Relaxed structures from a DFT study of S on As's site at the antiphase boundary on (110) in GaAs (F-43m); after sliding sideways from the ideal structure

They can include metastable forms, forms that only their symmetry keeps from distorting, and reference structures, such as a clean host or a free molecule. Many lattices were held, and may come from another functional. Learned potentials proposed many of the starting structures, and made any amorphous part.

A periodic cell with the fault and a point defect at one site (107 As, 108 Ga and 1 S atoms, charge +1), relaxed in r2SCAN:
216
Lattice="0 11.3437 0 -12.0318 0 0 0 0 36.1827" pbc="T T T"
As -8.02 4.416 0.948
As -0.002 4.417 0.948
As -8.021 10.084 0.946
As -4.011 10.079 0.948
As -0.001 10.084 0.945
Ga -10.027 3.007 0.956
Ga -6.012 3.001 0.951
Ga -2.009 3.002 0.95
As -4.011 4.424 0.95
Ga -10.027 8.668 0.954
Ga -6.018 8.663 0.957
Ga -2.003 8.664 0.957
Ga -8.008 0.159 2.933
Ga -4.011 0.156 2.935
Ga -0.014 0.16 2.932
Ga -12.026 5.827 2.943
Ga -8.029 5.826 2.943
Ga -4.011 5.84 2.947
As -10.027 1.558 2.974
As -6.011 1.579 2.968
As -2.011 1.58 2.967
As -10.027 7.251 2.977
As -6.025 7.251 2.985
As -1.997 7.252 2.985
Ga -10.028 3.038 4.918
As -4.012 10.105 4.946
Ga -6.007 3.014 4.962
Ga -2.017 3.014 4.962
As -8.017 4.419 4.966
As -4.012 4.436 4.953
As -0.007 4.42 4.965
Ga -10.028 8.687 4.973
Ga -6.019 8.697 4.979
Ga -2.005 8.698 4.979
As -12.019 10.119 4.95
As -8.037 10.118 4.951
As -6.024 1.512 6.944
As -2.002 1.511 6.943
As -10.029 7.174 6.944
As -6.019 7.177 6.94
As -2.007 7.177 6.94
Ga -4.013 0.029 7.046
S -10.03 1.543 6.976
Ga -0.003 5.724 7.05
Ga -8.004 0.025 7.059
Ga -0.021 0.026 7.058
Ga -8.023 5.724 7.05
Ga -4.013 5.718 7.05
Ga -8.001 4.214 8.927
Ga -4.013 4.224 8.944
Ga -0.026 4.214 8.927
Ga -4.014 9.893 8.948
As -10.03 2.742 9.03
As -6.03 8.445 9.035
As -1.998 8.445 9.036
Ga -12.007 9.89 8.977
Ga -8.053 9.89 8.979
As -6.011 2.755 9.055
As -2.016 2.755 9.054
As -10.03 8.415 9.056
Ga -10.03 1.202 11.03
Ga -6.012 1.239 11.03
Ga -2.016 1.24 11.029
As -12.028 5.483 11.034
As -8.031 5.483 11.035
As -4.013 5.509 11.034
Ga -10.029 6.899 11.032
Ga -6.027 6.913 11.009
Ga -2 6.913 11.01
As -4.014 11.165 11.046
As -8.016 11.167 11.062
As -0.013 11.166 11.061
As -10.03 2.681 13.001
As -6.014 2.678 13.021
As -2.013 2.678 13.021
Ga -4.014 4.104 13.047
Ga -0.008 4.091 13.05
As -10.03 8.34 13.023
As -6.021 8.338 13.016
As -2.007 8.338 13.016
Ga -4.014 9.756 13.05
Ga -8.019 4.091 13.051
Ga -8.023 9.753 13.064
Ga -0.005 9.753 13.063
Ga -10.03 1.25 15.027
Ga -6.015 1.253 15.038
Ga -2.012 1.253 15.038
As -8.024 5.507 15.044
As -4.013 5.509 15.047
As -0.002 5.506 15.044
Ga -10.029 6.922 15.043
Ga -6.018 6.923 15.038
Ga -2.008 6.923 15.039
As -8.023 11.181 15.046
As -4.013 11.175 15.043
As -0.005 11.181 15.045
As -10.028 2.67 17.035
As -6.017 2.67 17.044
As -2.008 2.669 17.045
Ga -8.023 4.086 17.047
Ga -4.012 4.087 17.049
Ga -0.002 4.086 17.047
As -10.028 8.343 17.046
As -6.019 8.343 17.042
As -2.006 8.343 17.044
Ga -4.012 9.759 17.049
Ga -8.023 9.76 17.051
Ga -0.002 9.761 17.05
As -8.022 5.506 19.042
As -4.011 5.508 19.043
As -0.001 5.505 19.042
As -8.022 11.179 19.044
As -4.011 11.178 19.043
As -0.001 11.179 19.044
Ga -10.028 1.25 19.054
Ga -6.016 1.251 19.059
Ga -2.006 1.25 19.059
Ga -10.028 6.922 19.06
Ga -6.017 6.923 19.057
Ga -2.005 6.922 19.058
Ga -8.021 4.088 21.043
Ga -4.011 4.089 21.043
Ga 0 4.087 21.043
Ga -8.021 9.76 21.044
Ga -4.01 9.759 21.044
Ga 0.001 9.759 21.045
As -10.026 2.672 21.064
As -6.015 2.672 21.068
As -2.006 2.672 21.068
As -10.026 8.343 21.068
As -6.016 8.343 21.067
As -2.005 8.343 21.068
As -12.03 5.493 23.043
As -8.02 5.493 23.043
As -4.009 5.493 23.044
As -12.03 11.166 23.043
As -8.02 11.165 23.044
As -4.009 11.165 23.043
Ga -10.025 1.232 23.068
Ga -6.015 1.231 23.07
Ga -2.004 1.231 23.07
Ga -10.025 6.903 23.07
Ga -6.015 6.903 23.07
Ga -2.004 6.903 23.07
As -10.024 2.756 25.035
As -6.014 2.755 25.035
As -2.004 2.755 25.035
As -10.024 8.427 25.035
As -6.014 8.427 25.035
As -2.003 8.427 25.035
Ga -12.03 4.209 25.141
Ga -8.019 4.21 25.142
Ga -4.009 4.21 25.142
Ga -12.03 9.882 25.142
Ga -8.019 9.882 25.142
Ga -4.009 9.882 25.142
Ga -12.03 0.043 27.031
Ga -8.019 0.043 27.032
Ga -4.008 0.042 27.032
Ga -12.03 5.715 27.031
Ga -8.019 5.715 27.032
Ga -4.008 5.715 27.031
As -10.024 1.497 27.139
As -6.014 1.497 27.139
As -2.003 1.497 27.139
As -10.024 7.169 27.139
As -6.014 7.169 27.139
As -2.003 7.169 27.139
Ga -10.025 3.021 29.105
Ga -6.014 3.021 29.103
Ga -2.004 3.022 29.103
As -12.03 4.431 29.13
As -8.019 4.431 29.131
As -4.009 4.432 29.131
Ga -10.025 8.693 29.103
Ga -6.014 8.693 29.104
Ga -2.003 8.693 29.104
As -12.03 10.103 29.131
As -8.019 10.103 29.131
As -4.009 10.102 29.131
Ga -12.03 0.165 31.129
Ga -8.02 0.165 31.13
Ga -4.009 0.164 31.129
As -10.025 1.581 31.109
As -6.014 1.58 31.106
As -2.004 1.581 31.106
Ga -12.03 5.836 31.129
Ga -8.02 5.836 31.13
Ga -4.009 5.837 31.13
As -10.025 7.253 31.107
As -6.015 7.252 31.107
As -2.003 7.253 31.107
Ga -10.026 3.002 33.119
Ga -6.014 3 33.114
Ga -2.005 3.001 33.114
As -8.02 4.416 33.132
As -4.01 4.417 33.131
As 0.001 4.417 33.132
Ga -10.026 8.675 33.115
Ga -6.015 8.673 33.115
Ga -2.004 8.674 33.115
As -8.02 10.09 33.132
As -4.01 10.088 33.131
As 0.001 10.091 33.132
Ga -8.019 0.165 35.127
Ga -4.01 0.159 35.127
Ga -0.001 0.165 35.126
As -10.026 1.58 35.138
As -6.013 1.581 35.131
As -2.007 1.582 35.131
Ga -8.021 5.837 35.124
Ga -4.01 5.836 35.124
Ga 0.001 5.838 35.124
As -10.026 7.254 35.13
As -6.016 7.253 35.13
As -2.005 7.253 35.131

A periodic cell with the fault and a point defect at one site (107 As, 108 Ga and 1 S atoms, charge +1), relaxed in r2SCAN:
216
Lattice="0 11.3437 0 -12.0318 0 0 0 0 36.1827" pbc="T T T"
Ga -10.021 2.997 0.947
Ga -2.02 2.998 0.947
As -8.022 4.415 0.943
As -4.02 4.415 0.942
Ga -6.021 2.992 0.951
As -0.004 4.4 0.965
Ga -10.039 8.662 0.96
Ga -6.021 8.676 0.961
Ga -2.002 8.662 0.959
As -8.035 10.086 0.961
As -4.006 10.087 0.961
As -0.005 10.087 0.952
Ga -0.005 0.153 2.948
Ga -8.018 5.828 2.934
Ga -4.026 5.828 2.934
Ga -0.005 5.847 2.926
Ga -8.027 0.165 2.956
Ga -4.016 0.165 2.955
As -10.046 1.591 2.973
As -6.021 1.582 2.975
As -1.996 1.591 2.972
As -10.028 7.239 2.995
As -2.015 7.238 2.994
As -6.022 7.255 2.976
S -0.007 4.418 4.934
Ga -9.999 3.002 4.976
Ga -6.022 3.004 4.98
Ga -2.044 3.002 4.976
As -8.03 4.45 4.955
As -4.014 4.45 4.954
Ga -10.033 8.7 4.977
Ga -6.021 8.691 4.976
Ga -2.01 8.7 4.976
As -8.027 10.105 4.954
As -4.015 10.106 4.954
As -0.005 10.107 4.954
As -6.02 1.502 6.95
As -10.026 7.164 6.924
As -6.02 7.181 6.944
As -2.016 7.164 6.923
Ga -8.031 0.052 7.045
Ga -4.01 0.052 7.045
As -10.05 1.516 6.95
As -1.991 1.515 6.95
Ga -0.005 0.035 7.058
Ga -8.017 5.717 7.066
Ga -4.024 5.717 7.065
Ga -0.005 5.707 7.065
Ga -0.003 4.175 8.947
Ga -8.037 9.891 8.94
Ga -4.001 9.891 8.94
Ga -8.017 4.22 8.956
Ga -4.021 4.22 8.956
As -10.038 8.417 9.038
As -6.019 8.446 9.042
As -2 8.417 9.038
Ga -0.003 9.883 8.952
As -10.02 2.757 9.061
As -6.019 2.756 9.056
As -2.019 2.757 9.06
Ga -10.028 1.228 11.033
Ga -6.018 1.23 11.024
Ga -2.008 1.229 11.033
As -8.019 5.503 11.046
As -4.016 5.503 11.045
As -0.002 5.5 11.019
Ga -10.026 6.907 11.021
Ga -6.018 6.922 11.02
Ga -2.009 6.908 11.021
As -8.025 11.162 11.04
As -4.01 11.163 11.041
As -0.002 11.164 11.044
As -10.026 2.679 13.018
As -6.016 2.673 13.017
As -2.006 2.679 13.018
Ga 0 4.094 13.035
As -10.028 8.346 13.016
As -2.004 8.346 13.017
As -6.016 8.35 13.021
Ga -8.018 4.094 13.051
Ga -4.014 4.094 13.051
Ga -8.022 9.763 13.052
Ga -4.01 9.764 13.052
Ga 0 9.763 13.053
Ga -10.025 1.257 15.037
Ga -6.014 1.254 15.037
Ga -2.003 1.257 15.037
As -12.03 5.509 15.034
As -8.019 5.51 15.045
As -4.009 5.51 15.045
Ga -10.025 6.926 15.035
Ga -6.014 6.927 15.037
Ga -2.003 6.926 15.035
As -12.03 11.184 15.045
As -8.021 11.183 15.043
As -4.007 11.183 15.044
As -10.023 2.674 17.044
As -6.012 2.673 17.043
As -2.002 2.674 17.044
Ga -12.028 4.091 17.041
Ga -8.018 4.09 17.047
Ga -4.008 4.09 17.047
As -10.024 8.344 17.042
As -6.013 8.346 17.043
As -2.002 8.344 17.042
Ga -12.029 9.762 17.047
Ga -8.019 9.762 17.046
Ga -4.006 9.762 17.046
As -12.028 5.508 19.039
As -8.017 5.51 19.043
As -4.007 5.509 19.043
As -12.028 11.18 19.043
As -8.017 11.181 19.043
As -4.006 11.181 19.043
Ga -10.023 1.253 19.057
Ga -6.012 1.253 19.056
Ga -2.001 1.253 19.057
Ga -10.023 6.925 19.056
Ga -6.012 6.926 19.056
Ga -2.001 6.925 19.056
Ga -12.027 4.089 21.04
Ga -8.017 4.09 21.042
Ga -4.007 4.09 21.042
Ga -12.027 9.761 21.042
Ga -8.017 9.761 21.042
Ga -4.006 9.761 21.042
As -10.022 2.673 21.068
As -6.012 2.673 21.068
As -2.001 2.674 21.068
As -10.022 8.344 21.067
As -6.012 8.345 21.068
As -2.001 8.345 21.068
As -12.028 5.494 23.043
As -8.018 5.494 23.044
As -4.007 5.494 23.044
As -12.028 11.166 23.043
As -8.018 11.166 23.044
As -4.007 11.166 23.044
Ga -10.023 1.233 23.069
Ga -6.012 1.232 23.068
Ga -2.002 1.232 23.068
Ga -10.023 6.904 23.068
Ga -6.012 6.904 23.068
Ga -2.002 6.904 23.068
As -10.023 2.756 25.036
As -6.013 2.755 25.036
As -2.003 2.756 25.036
As -10.023 8.427 25.036
As -6.013 8.427 25.035
As -2.002 8.427 25.036
Ga -12.029 4.21 25.142
Ga -8.018 4.21 25.141
Ga -4.008 4.21 25.141
Ga -12.029 9.881 25.14
Ga -8.018 9.882 25.141
Ga -4.008 9.882 25.141
Ga -12.03 0.042 27.03
Ga -8.02 0.042 27.031
Ga -4.008 0.042 27.031
Ga -12.03 5.714 27.033
Ga -8.019 5.715 27.03
Ga -4.009 5.715 27.03
As -10.025 1.498 27.14
As -6.014 1.497 27.14
As -2.003 1.497 27.14
As -10.024 7.169 27.14
As -6.014 7.17 27.139
As -2.003 7.169 27.14
Ga -10.026 3.021 29.103
Ga -6.015 3.02 29.103
Ga -2.005 3.022 29.103
As -8.02 4.431 29.131
As -4.01 4.431 29.131
As 0.001 4.432 29.136
Ga -10.026 8.692 29.104
Ga -6.015 8.693 29.102
Ga -2.005 8.692 29.103
As -8.021 10.103 29.132
As -4.009 10.103 29.132
As 0.001 10.103 29.131
Ga -8.023 0.164 31.131
Ga -4.01 0.164 31.13
Ga -0.001 0.165 31.128
As -10.028 1.581 31.108
As -6.017 1.579 31.107
As -2.006 1.582 31.108
Ga -8.021 5.835 31.129
Ga -4.012 5.835 31.129
Ga -0.001 5.836 31.136
As -10.027 7.251 31.109
As -6.017 7.252 31.106
As -2.006 7.251 31.108
Ga -10.028 3.001 33.116
Ga -6.018 2.994 33.117
Ga -2.008 3.002 33.116
As -8.021 4.415 33.132
As -4.015 4.416 33.132
As -0.002 4.417 33.145
Ga -10.03 8.672 33.115
Ga -6.018 8.672 33.114
Ga -2.007 8.672 33.115
As -8.024 10.087 33.133
As -4.012 10.087 33.133
As -0.002 10.088 33.131
Ga -8.028 0.155 35.131
Ga -4.011 0.155 35.13
Ga -0.004 0.161 35.125
As -10.03 1.577 35.13
As -6.02 1.571 35.133
As -2.009 1.578 35.13
Ga -8.021 5.837 35.123
Ga -4.018 5.837 35.123
Ga -0.003 5.841 35.139
As -10.028 7.252 35.135
As -6.019 7.26 35.134
As -2.01 7.252 35.134

A periodic cell with the fault and a point defect at one site (107 As, 108 Ga and 1 S atoms, charge +1), relaxed in r2SCAN:
216
Lattice="0 11.3437 0 -12.0318 0 0 0 0 36.1827" pbc="T T T"
Ga -10.027 3.009 0.928
Ga -6.004 2.991 0.947
Ga -2.016 2.991 0.947
As -4.01 4.42 0.95
As -12.015 10.099 0.944
As -8.038 10.098 0.944
As -4.011 10.085 0.946
As -8.017 4.399 0.968
As -0.004 4.401 0.968
Ga -10.027 8.657 0.96
Ga -6.018 8.671 0.97
Ga -2.002 8.671 0.971
Ga -7.992 0.143 2.948
Ga -4.009 0.142 2.947
Ga -0.024 0.146 2.947
Ga -8.022 5.835 2.95
S -10.025 1.579 2.972
As -6.017 1.593 2.976
As -2.001 1.593 2.975
Ga -12.03 5.836 2.951
Ga -4.01 5.831 2.95
As -10.026 7.25 2.978
As -6.017 7.25 2.979
As -2.003 7.25 2.979
As -8.016 4.413 4.937
As -0.003 4.413 4.938
Ga -10.025 3.028 5.012
Ga -6.004 3.012 4.992
Ga -2.015 3.012 4.992
As -4.009 4.434 4.955
Ga -10.026 8.682 4.981
Ga -6.017 8.699 4.97
Ga -2.001 8.7 4.97
As -12.011 10.12 4.958
As -8.039 10.118 4.959
As -4.009 10.107 4.957
As -10.025 1.47 6.941
As -10.026 7.169 6.945
As -6.024 7.175 6.933
As -1.995 7.176 6.933
As -6.009 1.501 6.954
As -2.009 1.5 6.954
Ga -8.005 0.04 7.071
Ga -4.009 0.039 7.063
Ga -0.013 0.039 7.071
Ga -12.025 5.706 7.054
Ga -8.026 5.706 7.054
Ga -4.009 5.727 7.051
Ga -8.016 4.214 8.95
Ga -4.009 4.227 8.949
Ga -4.01 9.877 8.949
As -10.025 2.761 9.034
Ga -0.003 4.213 8.951
As -6.017 8.422 9.046
As -2.003 8.422 9.046
Ga -8.019 9.877 8.957
Ga 0 9.877 8.957
As -6.01 2.763 9.054
As -2.009 2.763 9.053
As -10.025 8.426 9.05
Ga -10.026 1.235 11.016
Ga -6.012 1.237 11.024
Ga -2.008 1.237 11.024
As -12.03 5.495 11.043
As -8.022 5.495 11.043
As -4.01 5.498 11.047
Ga -10.026 6.906 11.025
Ga -6.016 6.905 11.023
Ga -2.003 6.905 11.023
As -8.019 11.171 11.042
As -4.01 11.165 11.041
As 0 11.171 11.042
As -10.026 2.675 13.013
As -6.015 2.675 13.02
As -2.005 2.675 13.02
Ga -8.021 4.091 13.049
Ga 0 4.091 13.049
As -10.026 8.349 13.018
As -6.017 8.348 13.016
As -2.004 8.348 13.017
Ga -8.021 9.766 13.05
Ga -4.01 9.764 13.049
Ga 0 9.766 13.049
Ga -4.01 4.091 13.052
Ga -10.027 1.254 15.033
Ga -6.016 1.254 15.037
Ga -2.006 1.255 15.037
As -8.022 5.51 15.043
As -4.01 5.512 15.044
As 0 5.51 15.043
Ga -10.027 6.927 15.035
Ga -6.016 6.927 15.034
Ga -2.004 6.927 15.034
As -8.021 11.182 15.044
As -4.011 11.181 15.044
As 0 11.182 15.044
As -10.027 2.674 17.041
As -6.016 2.675 17.043
As -2.006 2.674 17.044
Ga -8.022 4.091 17.045
Ga -4.011 4.092 17.046
Ga -0.001 4.091 17.045
As -10.027 8.345 17.043
As -6.017 8.346 17.041
As -2.005 8.345 17.042
Ga -8.022 9.762 17.046
Ga -4.011 9.762 17.046
Ga 0 9.763 17.046
As -8.022 5.511 19.042
As -4.012 5.511 19.042
As -0.001 5.51 19.042
As -8.022 11.183 19.042
As -4.011 11.183 19.042
As -0.001 11.182 19.042
Ga -10.028 1.255 19.055
Ga -6.017 1.255 19.055
Ga -2.006 1.255 19.056
Ga -10.028 6.926 19.056
Ga -6.017 6.927 19.054
Ga -2.006 6.927 19.056
Ga -8.022 4.092 21.04
Ga -4.012 4.093 21.04
Ga -0.001 4.092 21.041
Ga -8.022 9.764 21.04
Ga -4.012 9.764 21.04
Ga -0.001 9.764 21.041
As -10.027 2.676 21.067
As -6.017 2.676 21.067
As -2.007 2.676 21.067
As -10.028 8.348 21.067
As -6.017 8.348 21.066
As -2.007 8.348 21.067
As -8.023 5.497 23.043
As -4.012 5.497 23.043
As -0.001 5.497 23.043
As -8.023 11.169 23.043
As -4.012 11.168 23.043
As -0.002 11.169 23.043
Ga -10.028 1.235 23.068
Ga -6.017 1.235 23.066
Ga -2.007 1.235 23.066
Ga -10.028 6.907 23.067
Ga -6.018 6.906 23.066
Ga -2.007 6.907 23.067
As -10.028 2.758 25.038
As -6.017 2.758 25.034
As -2.008 2.758 25.035
As -10.028 8.429 25.035
As -6.018 8.429 25.035
As -2.007 8.429 25.036
Ga -8.022 4.212 25.139
Ga -4.013 4.213 25.139
Ga -0.002 4.212 25.139
Ga -8.023 9.884 25.139
Ga -4.013 9.884 25.139
Ga -0.002 9.883 25.138
Ga -8.023 0.044 27.028
Ga -4.012 0.043 27.028
Ga -0.002 0.043 27.028
Ga -8.023 5.715 27.03
Ga -4.012 5.716 27.029
Ga -0.001 5.714 27.029
As -10.028 1.497 27.141
As -6.017 1.498 27.137
As -2.007 1.498 27.137
As -10.028 7.17 27.138
As -6.018 7.17 27.139
As -2.006 7.169 27.139
Ga -10.028 3.019 29.107
Ga -6.016 3.019 29.1
Ga -2.008 3.019 29.1
As -8.023 4.428 29.131
As -4.012 4.43 29.13
As -0.002 4.428 29.131
Ga -10.028 8.693 29.1
Ga -6.018 8.692 29.102
Ga -2.006 8.692 29.102
As -8.023 10.103 29.13
As -4.012 10.101 29.129
As -0.002 10.103 29.13
Ga -8.021 0.163 31.128
Ga -4.012 0.156 31.129
Ga -0.003 0.163 31.127
As -10.028 1.578 31.118
As -6.015 1.578 31.107
As -2.009 1.578 31.107
Ga -8.023 5.834 31.127
Ga -4.012 5.835 31.126
Ga -0.001 5.834 31.126
As -6.018 7.249 31.107
As -2.006 7.249 31.107
As -10.028 7.25 31.105
Ga -10.028 3.006 33.122
Ga -6.013 3.001 33.11
Ga -2.011 3.001 33.11
As -8.021 4.415 33.132
As -4.012 4.424 33.135
As -0.003 4.415 33.132
Ga -10.027 8.667 33.112
Ga -6.02 8.661 33.118
Ga -2.004 8.662 33.117
As -8.022 10.083 33.129
As -4.012 10.076 33.133
As -0.001 10.083 33.129
Ga -8.011 0.16 35.116
Ga -4.011 0.154 35.121
Ga -0.012 0.161 35.115
As -10.028 1.562 35.141
As -6.011 1.579 35.125
As -2.011 1.58 35.125
Ga -12.025 5.823 35.129
Ga -8.031 5.822 35.13
Ga -4.012 5.841 35.132
As -10.028 7.25 35.133
As -6.028 7.251 35.145
As -1.996 7.252 35.145

A periodic cell with the fault and a point defect at one site (107 As, 108 Ga and 1 S atoms, charge +1), relaxed in r2SCAN:
216
Lattice="0 11.3437 0 -12.0318 0 0 0 0 36.1827" pbc="T T T"
S -12.03 4.411 0.95
Ga -9.993 2.977 0.962
Ga -6.014 2.978 0.963
Ga -2.034 2.977 0.962
As -8.021 4.429 0.951
As -4.006 4.43 0.95
Ga -10.024 8.673 0.963
Ga -6.014 8.666 0.963
Ga -2.003 8.673 0.963
As -12.029 10.085 0.95
As -8.02 10.086 0.95
As -4.007 10.086 0.95
Ga -8.022 0.164 2.942
Ga -4.007 0.164 2.942
Ga -12.03 0.149 2.951
As -10.041 1.59 2.981
As -6.014 1.579 2.98
As -1.987 1.59 2.98
Ga -12.03 5.841 2.977
Ga -8.01 5.826 2.965
Ga -4.019 5.826 2.964
As -10.021 7.236 2.96
As -2.007 7.236 2.96
As -6.014 7.254 2.978
As 0.001 4.408 4.94
As -8.032 10.104 4.942
As -3.998 10.104 4.942
Ga -10.013 3.016 4.995
Ga -6.015 3.012 4.989
Ga -2.017 3.016 4.994
As -8.015 4.429 4.962
As -4.015 4.429 4.961
Ga -10.033 8.682 4.981
Ga -6.015 8.702 4.977
Ga -1.997 8.682 4.981
As 0.001 10.1 4.953
As -10.026 1.493 6.949
As -6.016 1.489 6.946
As -2.005 1.493 6.949
As -10.024 7.168 6.944
As -6.016 7.181 6.942
As -2.007 7.168 6.944
Ga 0 5.718 7.044
Ga -8.023 0.034 7.054
Ga -4.009 0.035 7.054
Ga 0 0.038 7.061
Ga -8.015 5.718 7.062
Ga -4.017 5.718 7.062
Ga -4.015 4.213 8.95
Ga -0.001 4.208 8.937
Ga -8.022 9.882 8.949
Ga -4.011 9.883 8.949
As -10.025 2.759 9.048
As -6.016 2.752 9.048
As -2.008 2.759 9.048
Ga -8.018 4.213 8.95
As -10.028 8.427 9.048
As -2.005 8.428 9.048
Ga -0.001 9.882 8.952
As -6.016 8.43 9.051
Ga -10.028 1.236 11.022
Ga -6.017 1.234 11.022
Ga -2.007 1.237 11.022
As -8.022 5.496 11.043
As -4.012 5.496 11.043
As -0.001 5.496 11.031
Ga -10.028 6.905 11.021
Ga -6.017 6.907 11.023
Ga -2.007 6.906 11.021
As -8.024 11.169 11.041
As -4.011 11.169 11.041
As -0.001 11.17 11.042
As -10.028 2.677 13.018
As -6.018 2.675 13.018
As -2.007 2.677 13.018
Ga -8.022 4.092 13.049
Ga -4.013 4.092 13.049
Ga -0.002 4.093 13.042
As -10.029 8.347 13.016
As -6.018 8.349 13.018
As -2.007 8.347 13.016
Ga -8.024 9.764 13.047
Ga -4.012 9.764 13.047
Ga -0.002 9.765 13.048
Ga -10.029 1.255 15.034
Ga -6.018 1.254 15.033
Ga -2.007 1.256 15.034
As -8.023 5.511 15.044
As -4.013 5.511 15.043
As -0.002 5.51 15.04
Ga -10.029 6.927 15.033
Ga -6.018 6.928 15.033
Ga -2.007 6.927 15.033
As -8.024 11.182 15.043
As -4.012 11.182 15.043
As -0.002 11.182 15.044
As -10.029 2.674 17.043
As -6.018 2.674 17.042
As -2.007 2.674 17.043
Ga -8.024 4.091 17.044
Ga -4.013 4.091 17.044
Ga -0.002 4.091 17.042
As -10.029 8.345 17.043
As -6.018 8.347 17.042
As -2.007 8.345 17.043
Ga -8.024 9.763 17.044
Ga -4.012 9.763 17.044
Ga -0.002 9.763 17.044
As -8.023 5.511 19.042
As -4.013 5.511 19.042
As -0.002 5.51 19.042
As -8.023 11.183 19.042
As -4.012 11.183 19.042
As -0.002 11.182 19.042
Ga -10.029 1.255 19.054
Ga -6.018 1.255 19.053
Ga -2.007 1.255 19.054
Ga -10.029 6.926 19.054
Ga -6.018 6.927 19.053
Ga -2.007 6.926 19.054
Ga -8.022 4.092 21.039
Ga -4.012 4.093 21.039
Ga -0.001 4.092 21.041
Ga -8.022 9.764 21.039
Ga -4.012 9.764 21.039
Ga -0.001 9.764 21.039
As -10.028 2.676 21.067
As -6.017 2.675 21.067
As -2.007 2.676 21.067
As -10.028 8.348 21.067
As -6.017 8.348 21.066
As -2.007 8.348 21.067
As -8.022 5.498 23.042
As -4.011 5.498 23.043
As -0.001 5.498 23.046
As -8.022 11.169 23.043
As -4.011 11.169 23.043
As -0.001 11.17 23.042
Ga -10.027 1.236 23.066
Ga -6.017 1.235 23.065
Ga -2.006 1.236 23.066
Ga -10.027 6.908 23.066
Ga -6.017 6.908 23.065
Ga -2.006 6.908 23.066
As -10.026 2.759 25.036
As -6.016 2.758 25.035
As -2.006 2.759 25.036
As -10.027 8.43 25.036
As -6.016 8.431 25.035
As -2.005 8.43 25.036
Ga -8.02 4.214 25.137
Ga -4.011 4.214 25.137
Ga 0 4.212 25.142
Ga -8.022 9.885 25.139
Ga -4.01 9.885 25.139
Ga 0 9.885 25.137
Ga -8.021 0.045 27.029
Ga -4.009 0.045 27.029
Ga 0 0.046 27.027
Ga -8.02 5.716 27.027
Ga -4.011 5.716 27.027
Ga 0 5.715 27.036
As -10.026 1.501 27.139
As -6.015 1.499 27.138
As -2.005 1.501 27.139
As -10.026 7.17 27.14
As -6.016 7.172 27.138
As -2.005 7.17 27.14
Ga -10.024 3.023 29.101
Ga -6.014 3.017 29.102
Ga -2.006 3.023 29.101
As -12.03 4.431 29.142
As -8.018 4.432 29.13
As -4.012 4.432 29.13
Ga -10.026 8.693 29.1
Ga -6.015 8.694 29.099
Ga -2.003 8.693 29.1
As -8.021 10.102 29.131
As -4.008 10.102 29.131
As 0.001 10.103 29.129
Ga -12.03 0.16 31.126
Ga -8.022 0.155 31.132
Ga -4.006 0.155 31.132
As -10.025 1.577 31.105
As -6.014 1.57 31.107
As -2.004 1.577 31.105
Ga -12.03 5.841 31.139
Ga -8.015 5.837 31.125
Ga -4.013 5.838 31.125
As -10.023 7.251 31.109
As -6.014 7.261 31.11
As -2.005 7.251 31.109
Ga -10.014 2.998 33.106
Ga -6.014 2.991 33.109
Ga -2.014 2.998 33.105
As -12.03 4.4 33.147
As -8.014 4.415 33.126
As -4.013 4.415 33.126
Ga -10.032 8.661 33.118
Ga -6.014 8.678 33.122
Ga -1.995 8.661 33.118
As -12.029 10.086 33.134
As -8.029 10.087 33.144
As -3.998 10.087 33.144
Ga -12.029 0.151 35.131
Ga -8.02 0.165 35.14
Ga -4.007 0.165 35.14
As -10.04 1.592 35.129
As -6.014 1.581 35.13
As -1.986 1.592 35.128
Ga -12.03 5.845 35.109
Ga -8.009 5.827 35.119
Ga -4.018 5.827 35.119
As -6.014 7.255 35.133
As -10.02 7.238 35.151
As -2.007 7.238 35.151
